Relaxed crystal structures

CaPd4Au8 (I4/mmm), relaxed in r2SCAN:
{"group": "I4/mmm", "cell": {"a": 9.217, "c": 5.558}, "sites": [["Ca", "2a", 0, 0, 0], ["Pd", "8f", 0.25, 0.25, 0.25], ["Au", "8i", 0.336, 0, 0], ["Au", "8j", 0.2795, 0.5, 0]]}

Ca2AuC6 (P-3m1), relaxed in r2SCAN:
{"group": "P-3m1", "cell": {"a": 4.31, "c": 7.93}, "sites": [["Ca", "2d", "1/3", "2/3", 0.2973], ["Au", "1b", 0, 0, 0.5], ["C", "6g", 0.3335, 0, 0]]}

Ca2PdC6 (P-3m1), relaxed in r2SCAN:
{"group": "P-3m1", "cell": {"a": 4.298, "c": 7.844}, "sites": [["Ca", "2d", "1/3", "2/3", 0.3049], ["Pd", "1b", 0, 0, 0.5], ["C", "6g", 0.3335, 0, 0]]}

Ca2AuC8 (R-3m), relaxed in r2SCAN:
{"group": "R-3m", "cell": {"a": 4.938, "c": 22.215}, "sites": [["Ca", "6c", 0, 0, 0.1073], ["Au", "3b", 0, 0, 0.5], ["C", "6c", 0, 0, 0.3335], ["C", "18h", 0.1673, 0.8327, 0]]}

CaAuC4 (Pmma), relaxed in r2SCAN:
{"group": "Pmma", "cell": {"a": 4.932, "b": 4.259, "c": 7.971}, "sites": [["Ca", "2e", 0.25, 0, 0.3091], ["Au", "2f", 0.25, 0.5, 0.579], ["C", "4k", 0.25, 0.3336, 0.0009], ["C", "4g", 0, 0.1674, 0]]}

Ca2AuC8 (C2/m), relaxed in r2SCAN:
{"group": "C2/m", "cell": {"a": 8.551, "b": 4.936, "c": 7.534, "beta": 100.85}, "sites": [["Ca", "4i", 0.8042, 0, 0.3236], ["Au", "2d", 0, 0.5, 0.5], ["C", "4i", 0.0833, 0, 0.0024], ["C", "4i", 0.4175, 0, 0.0029], ["C", "8j", 0.1663, 0.25, 0]]}

CaAuC4 (P6/mmm), relaxed in r2SCAN:
{"group": "P6/mmm", "cell": {"a": 4.919, "c": 8.049}, "sites": [["Ca", "2e", 0, 0, 0.2953], ["Au", "2d", "1/3", "2/3", 0.5], ["C", "2c", "1/3", "2/3", 0], ["C", "6l", 0.1673, 0.3346, 0]]}

Ca3Au2C16 (P6/mmm), relaxed in r2SCAN:
{"group": "P6/mmm", "cell": {"a": 4.95, "c": 12.435}, "sites": [["Ca", "1a", 0, 0, 0], ["Ca", "2e", 0, 0, 0.3677], ["Au", "2d", "1/3", "2/3", 0.5], ["C", "4h", "1/3", "2/3", 0.1766], ["C", "12o", 0.1674, 0.3348, 0.178]]}

Ca3Pd2C12 (P6/mmm), relaxed in r2SCAN:
{"group": "P6/mmm", "cell": {"a": 4.329, "c": 12.935}, "sites": [["Ca", "1a", 0, 0, 0], ["Ca", "2e", 0, 0, 0.359], ["Pd", "2d", "1/3", "2/3", 0.5], ["C", "12n", 0.3333, 0, 0.173]]}

Ca3Pd2C12 (R-3m), relaxed in r2SCAN:
{"group": "R-3m", "cell": {"a": 4.33, "c": 38.619}, "sites": [["Ca", "3a", 0, 0, 0], ["Ca", "6c", 0, 0, 0.4525], ["Pd", "6c", 0, 0, 0.1668], ["C", "36i", 0.3333, 0.0001, 0.0576]]}

CaAuC3 (P-3m1), relaxed in r2SCAN:
{"group": "P-3m1", "cell": {"a": 4.341, "c": 8.807}, "sites": [["Ca", "2c", 0, 0, 0.2667], ["Au", "2d", "1/3", "2/3", 0.4474], ["C", "6g", 0.3332, 0, 0]]}

Ca4Pd3C12 (P-3m1), relaxed in r2SCAN:
{"group": "P-3m1", "cell": {"a": 4.312, "c": 16.34}, "sites": [["Ca", "2d", "1/3", "2/3", 0.0934], ["Ca", "2c", 0, 0, 0.3871], ["Pd", "1a", 0, 0, 0], ["Pd", "2d", "1/3", "2/3", 0.5002], ["C", "12j", 0.3334, 0, 0.2398]]}

Ca2PdC6 (P-6m2), relaxed in r2SCAN:
{"group": "P-6m2", "cell": {"a": 4.289, "c": 8.139}, "sites": [["Ca", "2g", 0, 0, 0.2899], ["Pd", "1d", "1/3", "2/3", 0.5], ["C", "6l", 0.3332, 0.0001, 0]]}

Ca2PdC6 (R-3m), relaxed in r2SCAN:
{"group": "R-3m", "cell": {"a": 4.299, "c": 23.515}, "sites": [["Ca", "6c", 0, 0, 0.1018], ["Pd", "3b", 0, 0, 0.5], ["C", "18f", 0.3331, 0, 0]]}
